Relaxed point defects in SbNbO4 (Pna21)

Each is one defect in a periodic cell, named by the atoms that it adds and removes. Nearby atoms may have rearranged, and its site needn't be the most stable one. Unless it was free, the lattice is the bulk crystal's, which may come from another functional.

One interstitial O atom (Nb16O65Sb16, charge -1, atomic moments summing to 0.8 μB), loosely relaxed in r2SCAN:
97
Lattice="-11.1298 0 0 -5.5649 9.8546 0 0 0 -11.9157" pbc="T T T"
O -12.114 3.268 -10.755
O -6.593 3.295 -10.767
O -3.761 4.106 -10.763
O -9.332 4.17 -10.769
O -14.922 9.031 -10.752
O -12.176 8.233 -10.733
O -6.559 8.257 -10.717
O -9.343 8.979 -10.719
O -7.535 1.046 -9.466
O -1.949 1.005 -9.484
O -10.32 1.418 -9.468
O -4.737 1.435 -9.534
O -7.541 6.038 -9.483
O -10.321 6.417 -9.461
O -4.698 6.39 -9.528
O -13.08 5.976 -9.441
Nb -6.156 2.546 -8.999
Nb -11.726 2.556 -8.997
Nb -3.376 4.846 -8.998
Nb -8.948 4.914 -9.009
Nb -6.11 7.45 -9.006
Nb -11.762 7.481 -8.991
Nb -14.518 9.804 -8.994
Nb -8.955 9.816 -9.032
O -7.952 3.479 -8.269
O -10.715 3.991 -8.259
O -5.156 4.002 -8.272
O -2.372 3.411 -8.238
O -13.542 8.347 -8.199
O -5.176 8.922 -8.2
O -10.8 9 -8.23
O -7.971 8.349 -8.095
O -3.649 0.916 -7.126
O -6.405 1.764 -7.08
O -6.321 6.537 -7.122
O -9.167 0.826 -7.037
O -11.964 1.638 -7.039
O -3.585 5.737 -7.044
O -9.186 5.823 -7.033
O -11.932 6.618 -7.008
Sb -5.309 0.109 -6.206
Sb -8.124 7.345 -6.21
Sb -10.923 0.219 -6.055
Sb -8.129 2.261 -6.07
Sb -10.918 5.142 -6.053
Sb -13.705 7.171 -6.057
Sb -2.593 2.204 -6.007
Sb -5.382 5.164 -6.024
O -9.718 8.455 -5.759
O -1.815 0.768 -4.803
O -4.53 1.52 -4.791
O -10.185 1.632 -4.791
O -7.267 5.7 -4.808
O -12.927 5.757 -4.788
O -4.577 6.561 -4.794
O -7.438 0.901 -4.749
O -10.133 6.211 -4.557
O -11.925 8.404 -3.559
O -11.907 3.546 -3.504
O -6.346 3.474 -3.506
O -9.09 3.786 -3.518
O -3.586 3.849 -3.516
O -6.369 8.444 -3.464
O -14.707 8.765 -3.506
O -9.158 8.789 -3.242
Nb -7.745 0.064 -3.054
Nb -4.957 2.336 -3.078
Nb -7.742 5.004 -3.093
Nb -2.175 0.065 -2.987
Nb -10.515 2.391 -3.029
Nb -13.319 4.985 -3.039
Nb -10.54 7.277 -3.041
Nb -4.966 7.309 -3.029
O -5.961 5.852 -2.25
O -5.955 0.895 -2.243
O -11.54 0.972 -2.225
O -8.781 1.446 -2.222
O -3.163 1.541 -2.224
O -14.343 6.407 -2.235
O -8.743 6.395 -2.199
O -11.599 5.904 -2.145
O -10.31 3.326 -1.089
O -4.761 3.253 -1.09
O -13.112 4.078 -1.088
O -7.519 4.083 -1.109
O -4.763 8.198 -1.066
O -13.098 8.998 -1.086
O -10.352 8.128 -1.012
O -7.529 9.054 -1.034
Sb -8.573 2.727 -0.068
Sb -3.029 2.662 -0.111
Sb -11.39 4.728 -0.121
Sb -5.799 4.691 -0.141
Sb -14.148 7.602 -0.083
Sb -8.571 7.582 -0.114
Sb -11.375 9.607 -0.122
Sb -5.772 9.641 -0.066

O in place of one Sb atom (Nb16O65Sb15, charge -4, atomic moments summing to 0.9 μB), loosely relaxed in r2SCAN:
96
Lattice="-11.1298 0 0 -5.5649 9.8546 0 0 0 -11.9157" pbc="T T T"
O -6.714 2.746 -11.012
O -9.288 4.093 -10.776
O -12.107 8.212 -10.8
O -6.529 8.204 -10.772
O -14.895 9.043 -10.761
O -9.298 9.075 -10.794
O -11.992 3.342 -10.739
O -3.551 4.022 -10.674
O -6.267 4.005 -10.421
O -1.974 1.125 -9.504
O -4.727 1.508 -9.467
O -13.081 5.98 -9.457
O -10.316 6.326 -9.477
O -10.274 1.441 -9.385
O -4.737 6.362 -9.417
O -7.474 0.953 -9.322
O -7.583 6.061 -9.348
Nb -11.82 2.522 -9.017
Nb -6.21 2.586 -9.032
Nb -8.993 4.861 -9.036
Nb -3.467 4.865 -9.016
Nb -11.799 7.433 -9.042
Nb -6.218 7.47 -8.974
Nb -14.547 9.8 -8.979
Nb -9.038 9.811 -8.989
O -10.671 8.873 -8.277
O -7.943 3.406 -8.184
O -13.491 8.317 -8.179
O -7.846 8.514 -8.234
O -2.277 3.478 -8.118
O -10.683 3.998 -8.128
O -5.06 3.97 -8.057
O -5.113 8.889 -8.134
O -9.121 0.795 -6.992
O -3.608 0.899 -7.037
O -11.925 1.631 -7.036
O -6.347 1.747 -7
O -9.141 5.712 -7.021
O -3.552 5.768 -6.995
O -11.91 6.567 -7.038
O -6.364 6.556 -7.001
Sb -10.882 5.069 -6.184
Sb -10.905 0.189 -6.082
Sb -8.119 2.293 -6.102
Sb -2.533 2.292 -6.075
Sb -5.3 5.12 -6.066
Sb -13.651 7.209 -6.094
Sb -5.326 0.355 -5.951
Sb -8.116 7.061 -5.921
O -1.782 0.811 -4.847
O -7.304 0.887 -4.797
O -10.183 1.641 -4.813
O -7.384 5.667 -4.756
O -12.933 5.812 -4.765
O -10.12 6.544 -4.814
O -4.558 6.589 -4.793
O -4.517 1.693 -4.73
O -9.234 3.902 -3.553
O -6.318 8.478 -3.58
O -14.697 8.844 -3.565
O -12.024 3.497 -3.521
O -6.407 3.479 -3.499
O -3.639 3.966 -3.512
O -11.912 8.452 -3.54
O -9.131 8.78 -3.545
Nb -7.744 0.082 -3.066
Nb -2.139 0.06 -3.1
Nb -10.548 2.435 -3.089
Nb -13.329 5.031 -3.061
Nb -10.503 7.304 -3.087
Nb -4.964 7.292 -3.048
Nb -4.97 2.463 -2.876
Nb -7.749 4.902 -2.858
O -11.514 0.944 -2.263
O -8.77 1.515 -2.311
O -3.116 1.486 -2.345
O -11.531 5.89 -2.253
O -6.035 5.956 -2.334
O -14.298 6.511 -2.251
O -5.957 0.92 -2.224
O -8.772 6.456 -2.244
O -7.802 4.022 -1.169
O -4.659 3.175 -1.117
O -10.437 3.284 -1.114
O -13.121 4.177 -1.068
O -10.308 8.231 -1.105
O -4.738 8.26 -1.102
O -13.11 9.046 -1.1
O -7.514 9 -1.114
Sb -8.677 2.628 -0.132
Sb -3.026 2.693 -0.133
Sb -11.375 4.752 -0.147
Sb -14.161 7.624 -0.114
Sb -8.571 7.609 -0.105
Sb -5.812 9.643 -0.114
Sb -11.35 9.655 -0.141

Nb in place of one O atom (Nb17O63Sb16, charge -4, atomic moments summing to 0.9 μB), loosely relaxed in r2SCAN:
96
Lattice="-11.1298 0 0 -5.5649 9.8546 0 0 0 -11.9157" pbc="T T T"
Sb -14.165 7.8 -11.834
O -12.082 3.295 -10.794
O -6.484 3.279 -10.776
O -3.773 4.098 -10.823
O -6.601 8.214 -10.809
O -9.368 3.968 -10.71
O -12.132 8.301 -10.718
O -9.313 8.946 -10.712
O -14.967 9.244 -10.735
O -4.867 6.246 -9.77
O -7.638 5.894 -9.662
O -1.943 0.974 -9.48
O -4.629 1.406 -9.461
O -13.199 6.136 -9.549
O -7.461 1.068 -9.356
O -10.374 6.228 -9.442
O -10.362 1.39 -9.098
Nb -6.155 2.446 -9.063
Nb -3.511 4.968 -9.078
Nb -6.334 7.287 -9.149
Nb -11.977 2.504 -9.006
Nb -9.043 4.771 -8.986
Nb -11.778 7.418 -8.996
Nb -9.002 9.714 -8.981
Nb -14.532 9.822 -8.675
O -2.376 3.599 -8.383
O -5.059 8.526 -8.334
O -7.764 3.497 -8.176
O -7.885 8.266 -8.204
O -10.655 8.837 -8.165
O -5.1 4.001 -8.145
O -10.592 3.8 -8.043
O -13.328 8.36 -7.957
O -6.122 1.645 -7.074
O -12.193 1.908 -7.052
O -3.614 5.884 -7.126
O -6.425 6.332 -7.148
O -11.912 6.456 -7.104
O -3.548 0.689 -6.964
O -9.127 5.732 -7.018
Nb -10.105 1.693 -6.913
Sb -16.161 9.008 -6.279
Sb -5.265 4.996 -6.166
Sb -5.335 0.137 -6.064
Sb -7.678 2.644 -6.088
Sb -8.005 7.175 -6.124
Sb -13.674 7.289 -6.106
Sb -2.697 2.238 -5.974
Sb -10.878 5.135 -6.039
O -4.6 1.566 -4.757
O -10.201 1.776 -4.827
O -12.926 5.657 -4.827
O -10.194 6.605 -4.796
O -7.269 0.93 -4.745
O -1.906 0.978 -4.68
O -7.336 5.81 -4.745
O -4.566 6.453 -4.68
O -11.931 3.529 -3.475
O -3.558 3.794 -3.503
O -9.136 3.922 -3.497
O -6.333 8.449 -3.503
O -11.937 8.482 -3.47
O -14.719 8.849 -3.522
O -9.125 8.799 -3.473
O -6.324 3.538 -3.39
Nb -7.729 0.115 -3.094
Nb -10.5 2.377 -3.113
Nb -13.297 5 -3.09
Nb -10.511 7.341 -3.052
Nb -2.096 0.064 -3.035
Nb -4.924 2.361 -3.012
Nb -7.717 5.021 -3.038
Nb -4.907 7.279 -3.018
O -11.541 5.9 -2.264
O -11.526 0.934 -2.203
O -5.96 0.943 -2.164
O -3.204 1.48 -2.169
O -8.73 1.566 -2.24
O -6.011 5.941 -2.168
O -14.324 6.409 -2.243
O -8.774 6.448 -2.229
O -10.295 3.292 -1.088
O -4.735 3.267 -1.079
O -13.084 4.09 -1.091
O -10.334 8.226 -1.065
O -4.737 8.295 -1.054
O -7.546 9.039 -1.067
O -7.547 4.128 -1.049
O -13.103 9.114 -1.047
Sb -8.575 2.65 -0.171
Sb -2.991 2.655 -0.139
Sb -11.353 4.694 -0.138
Sb -5.749 4.712 -0.09
Sb -8.566 7.595 -0.146
Sb -11.366 9.689 -0.147
Sb -5.776 9.691 -0.07

Sb in place of one O atom (Nb16O63Sb17, charge -4, atomic moments summing to 0.9 μB), loosely relaxed in r2SCAN:
96
Lattice="-11.1298 0 0 -5.5649 9.8546 0 0 0 -11.9157" pbc="T T T"
Sb -11.356 9.565 -11.905
O -14.825 9.066 -10.892
O -3.864 4.028 -10.798
O -9.361 4.068 -10.768
O -12.187 8.049 -10.828
O -6.521 8.182 -10.812
O -12.082 3.218 -10.729
O -6.589 3.301 -10.732
O -9.281 9.032 -10.746
O -10.312 6.364 -9.662
O -13.045 5.81 -9.583
O -7.504 5.962 -9.606
O -4.695 6.358 -9.554
O -7.438 1.045 -9.472
O -4.627 1.488 -9.51
O -1.862 0.96 -9.428
O -10.207 1.5 -9.349
Nb -3.398 4.843 -9.068
Nb -9.046 5.012 -9.12
Nb -6.169 7.43 -9.087
Nb -14.606 9.836 -9.116
Nb -11.81 2.517 -8.956
Nb -8.955 9.806 -8.955
Nb -6.164 2.421 -8.949
Nb -11.834 7.433 -8.919
O -13.537 8.253 -8.458
O -2.414 3.376 -8.254
O -10.695 8.842 -8.32
O -5.127 8.872 -8.333
O -7.946 3.549 -8.209
O -10.726 4.047 -8.205
O -5.21 4.088 -8.182
O -7.89 8.293 -8.199
O -9.215 5.919 -7.157
O -5.997 1.773 -7.121
O -3.596 5.7 -7.121
O -11.984 6.54 -7.109
O -6.409 6.484 -7.099
O -3.483 0.766 -7.036
O -11.912 1.676 -6.974
Sb -8.462 0.554 -6.412
Sb -5.387 4.943 -6.263
Sb -8.242 3.296 -6.168
Sb -10.766 4.86 -6.169
Sb -8.083 7.271 -6.179
Sb -0.039 0.063 -5.964
Sb -2.6 2.271 -6.034
Sb -13.714 7.04 -6.047
Sb -5.407 0.331 -5.922
O -4.599 6.656 -4.862
O -4.371 1.724 -4.841
O -13.093 5.685 -4.751
O -1.922 0.875 -4.736
O -7.466 5.88 -4.749
O -10.217 6.401 -4.738
O -10.549 1.411 -4.547
O -6.602 1.158 -4.225
O -11.901 8.427 -3.553
O -6.286 8.622 -3.565
O -11.931 3.551 -3.456
O -9.11 3.807 -3.501
O -9.155 8.75 -3.473
O -14.594 8.814 -3.514
O -6.325 3.643 -3.39
O -3.653 3.782 -3.421
Nb -5.131 2.259 -3.077
Nb -10.562 7.21 -3.072
Nb -4.923 7.349 -3.12
Nb -2.212 0.048 -3.019
Nb -10.53 2.378 -2.978
Nb -13.383 4.909 -3.031
Nb -7.738 5.06 -3.05
Nb -7.633 0.062 -2.94
O -6.063 6.048 -2.295
O -14.397 6.405 -2.27
O -8.781 1.465 -2.226
O -3.298 1.478 -2.217
O -11.645 5.897 -2.182
O -8.84 6.39 -2.183
O -11.664 1.025 -2.054
O -5.979 0.934 -1.883
O -4.821 3.231 -1.087
O -10.316 8.21 -1.057
O -4.737 8.282 -1.148
O -13.058 8.962 -1.105
O -7.549 8.997 -1.088
O -10.319 3.286 -1.036
O -13.156 4.041 -1.043
O -7.547 4.146 -1.05
Sb -3.115 2.576 -0.192
Sb -5.806 9.668 -0.182
Sb -8.534 2.701 -0.088
Sb -11.415 4.664 -0.062
Sb -14.134 7.571 -0.119
Sb -8.607 7.593 -0.089
Sb -5.772 4.661 -0.027
